Relaxed surfaces of Mg2Pt2SiGe (P21/m)

Miller indices refer to the conventional cell with roughly a = 6.5 Å, b = 4.0 Å, c = 7.7 Å, beta = 89.9°. A slab's termination, or an adsorbate's site, needn't be the most stable one. Unless it was free, the lattice is the bulk crystal's, which may come from another functional.

A (101) slab (4 Ge, 8 Mg, 8 Pt and 4 Si atoms), relaxed in RPBE:
24
Lattice="4.0259 0 0 0 10.32 0 0 0 22.8809" pbc="T T F"
Mg 1.006 1.692 7.338
Pt 3.019 10.021 7.477
Mg 3.019 7.266 7.59
Ge 1.006 4.75 7.685
Pt 3.019 3.277 8.442
Si 1.006 9.181 8.459
Pt 1.006 6.909 9.331
Si 3.019 1.072 9.485
Ge 3.019 5.375 10.034
Mg 1.006 3.064 10.427
Pt 1.006 0.219 10.582
Mg 3.019 8.448 10.719
Mg 1.006 6.177 12.162
Pt 3.019 4.086 12.299
Mg 3.019 1.241 12.454
Ge 1.006 9.25 12.847
Si 1.006 3.233 13.396
Pt 3.019 7.716 13.55
Pt 1.006 1.028 14.439
Si 3.019 5.445 14.422
Ge 3.019 9.875 15.196
Mg 1.006 7.359 15.291
Pt 1.006 4.605 15.404
Mg 3.019 2.614 15.543

A (101) slab with H added as an adsorbate (8 Ge, 1 H, 16 Mg, 16 Pt and 8 Si atoms), relaxed in RPBE with the first 28 atoms held:
49
Lattice="8.0517 0 0 0 10.32 0 0 0 22.8809" pbc="T T F"
Mg 1.006 1.692 6.088
Mg 5.032 1.692 6.088
Pt 3.019 10.021 6.227
Pt 7.045 10.021 6.227
Mg 3.019 7.266 6.34
Mg 7.045 7.266 6.34
Ge 1.006 4.75 6.435
Ge 5.032 4.75 6.435
Pt 3.019 3.277 7.192
Pt 7.045 3.277 7.192
Si 1.006 9.181 7.209
Si 5.032 9.181 7.209
Pt 1.006 6.909 8.081
Pt 5.032 6.909 8.081
Si 3.019 1.072 8.235
Si 7.045 1.072 8.235
Ge 3.019 5.375 8.784
Ge 7.045 5.375 8.784
Mg 1.006 3.064 9.177
Mg 5.032 3.064 9.177
Pt 1.006 0.219 9.332
Pt 5.032 0.219 9.332
Mg 3.019 8.448 9.469
Mg 7.045 8.448 9.469
Mg 1.006 6.177 10.912
Mg 5.032 6.177 10.912
Pt 3.019 4.086 11.049
Pt 7.045 4.086 11.049
Mg 2.994 1.262 11.223
Mg 7.07 1.262 11.223
Ge 1.006 9.253 11.604
Ge 5.032 9.269 11.618
Si 5.032 3.231 12.14
Si 1.007 3.316 12.282
Pt 3.007 7.696 12.321
Pt 7.058 7.696 12.321
Si 3.022 5.424 13.137
Si 7.043 5.424 13.137
Pt 1.007 1.031 13.203
Pt 5.032 1.051 13.201
Ge 3.026 9.864 13.925
Ge 7.039 9.864 13.924
Mg 5.032 7.338 14.048
Pt 5.033 4.592 14.143
Mg 1.007 7.461 14.17
Mg 2.98 2.65 14.306
Mg 7.084 2.65 14.306
Pt 1.007 4.799 14.27
H 1.007 5.888 15.6

A (101) slab with H added as an adsorbate (8 Ge, 1 H, 16 Mg, 16 Pt and 8 Si atoms), relaxed in RPBE with the first 28 atoms held:
49
Lattice="8.0517 0 0 0 10.32 0 0 0 22.8809" pbc="T T F"
Mg 1.006 1.692 6.088
Mg 5.032 1.692 6.088
Pt 3.019 10.021 6.227
Pt 7.045 10.021 6.227
Mg 3.019 7.266 6.34
Mg 7.045 7.266 6.34
Ge 1.006 4.75 6.435
Ge 5.032 4.75 6.435
Pt 3.019 3.277 7.192
Pt 7.045 3.277 7.192
Si 1.006 9.181 7.209
Si 5.032 9.181 7.209
Pt 1.006 6.909 8.081
Pt 5.032 6.909 8.081
Si 3.019 1.072 8.235
Si 7.045 1.072 8.235
Ge 3.019 5.375 8.784
Ge 7.045 5.375 8.784
Mg 1.006 3.064 9.177
Mg 5.032 3.064 9.177
Pt 1.006 0.219 9.332
Pt 5.032 0.219 9.332
Mg 3.019 8.448 9.469
Mg 7.045 8.448 9.469
Mg 1.006 6.177 10.912
Mg 5.032 6.177 10.912
Pt 3.019 4.086 11.049
Pt 7.045 4.086 11.049
Mg 3.028 1.237 11.21
Mg 7.039 1.247 11.192
Ge 1.012 9.236 11.625
Ge 5.036 9.252 11.601
Si 1.008 3.242 12.133
Si 5.026 3.234 12.144
Pt 3.015 7.711 12.295
Pt 7.067 7.693 12.311
Pt 0.991 1.035 13.149
Pt 5.07 1.035 13.167
Si 3.013 5.445 13.187
Si 7.05 5.419 13.191
Ge 7.062 9.85 13.922
Mg 5.031 7.364 14.026
Ge 2.774 9.699 14.122
Pt 1.015 4.573 14.16
Pt 5.026 4.597 14.153
Mg 0.993 7.315 14.167
Mg 3.025 2.564 14.277
Mg 7.048 2.607 14.303
H 1.721 8.738 15.247

A (101) slab with CH3 added as an adsorbate (1 C, 8 Ge, 3 H, 16 Mg, 16 Pt and 8 Si atoms), relaxed in RPBE with the first 28 atoms held:
52
Lattice="8.0517 0 0 0 10.32 0 0 0 22.8809" pbc="T T F"
Mg 1.006 1.692 6.088
Mg 5.032 1.692 6.088
Pt 3.019 10.021 6.227
Pt 7.045 10.021 6.227
Mg 3.019 7.266 6.34
Mg 7.045 7.266 6.34
Ge 1.006 4.75 6.435
Ge 5.032 4.75 6.435
Pt 3.019 3.277 7.192
Pt 7.045 3.277 7.192
Si 1.006 9.181 7.209
Si 5.032 9.181 7.209
Pt 1.006 6.909 8.081
Pt 5.032 6.909 8.081
Si 3.019 1.072 8.235
Si 7.045 1.072 8.235
Ge 3.019 5.375 8.784
Ge 7.045 5.375 8.784
Mg 1.006 3.064 9.177
Mg 5.032 3.064 9.177
Pt 1.006 0.219 9.332
Pt 5.032 0.219 9.332
Mg 3.019 8.448 9.469
Mg 7.045 8.448 9.469
Mg 1.006 6.177 10.912
Mg 5.032 6.177 10.912
Pt 3.019 4.086 11.049
Pt 7.045 4.086 11.049
Mg 2.987 1.265 11.216
Mg 7.078 1.265 11.216
Ge 1.006 9.256 11.606
Ge 5.032 9.254 11.608
Si 5.032 3.225 12.132
Si 1.006 3.342 12.307
Pt 3.006 7.683 12.323
Pt 7.059 7.683 12.323
Si 3.008 5.414 13.145
Si 7.057 5.414 13.145
Pt 1.006 1.048 13.201
Pt 5.032 1.034 13.177
Ge 3.02 9.865 13.908
Ge 7.045 9.865 13.908
Mg 5.032 7.335 14.044
Pt 5.032 4.593 14.134
Mg 1.006 7.459 14.147
Mg 3 2.639 14.285
Mg 7.064 2.639 14.285
Pt 1.006 4.799 14.31
C 1.006 6.107 16.144
H 0.106 6.725 16.332
H 1.907 6.725 16.332
H 1.006 5.354 16.944

A (101) slab with CH3 added as an adsorbate (1 C, 8 Ge, 3 H, 16 Mg, 16 Pt and 8 Si atoms), relaxed in RPBE with the first 28 atoms held:
52
Lattice="8.0517 0 0 0 10.32 0 0 0 22.8809" pbc="T T F"
Mg 1.006 1.692 6.088
Mg 5.032 1.692 6.088
Pt 3.019 10.021 6.227
Pt 7.045 10.021 6.227
Mg 3.019 7.266 6.34
Mg 7.045 7.266 6.34
Ge 1.006 4.75 6.435
Ge 5.032 4.75 6.435
Pt 3.019 3.277 7.192
Pt 7.045 3.277 7.192
Si 1.006 9.181 7.209
Si 5.032 9.181 7.209
Pt 1.006 6.909 8.081
Pt 5.032 6.909 8.081
Si 3.019 1.072 8.235
Si 7.045 1.072 8.235
Ge 3.019 5.375 8.784
Ge 7.045 5.375 8.784
Mg 1.006 3.064 9.177
Mg 5.032 3.064 9.177
Pt 1.006 0.219 9.332
Pt 5.032 0.219 9.332
Mg 3.019 8.448 9.469
Mg 7.045 8.448 9.469
Mg 1.006 6.177 10.912
Mg 5.032 6.177 10.912
Pt 3.019 4.086 11.049
Pt 7.045 4.086 11.049
Mg 3.02 1.241 11.179
Mg 7.045 1.234 11.2
Ge 0.992 9.206 11.578
Ge 5.047 9.206 11.577
Si 1.004 3.214 12.134
Si 5.034 3.213 12.134
Pt 7.045 7.649 12.259
Pt 3.019 7.747 12.442
Pt 1.024 0.982 13.159
Pt 5.014 0.982 13.16
Si 3.019 5.433 13.217
Si 7.045 5.377 13.189
Ge 7.045 9.834 13.904
Mg 0.94 7.282 14.036
Mg 5.099 7.283 14.036
Ge 3.019 9.88 14.026
Pt 1.009 4.55 14.166
Pt 5.03 4.55 14.166
Mg 7.045 2.547 14.268
Mg 3.019 2.599 14.263
C 3.012 9.493 16.052
H 2.107 8.94 16.346
H 3.897 8.911 16.349
H 3.026 0.124 16.601
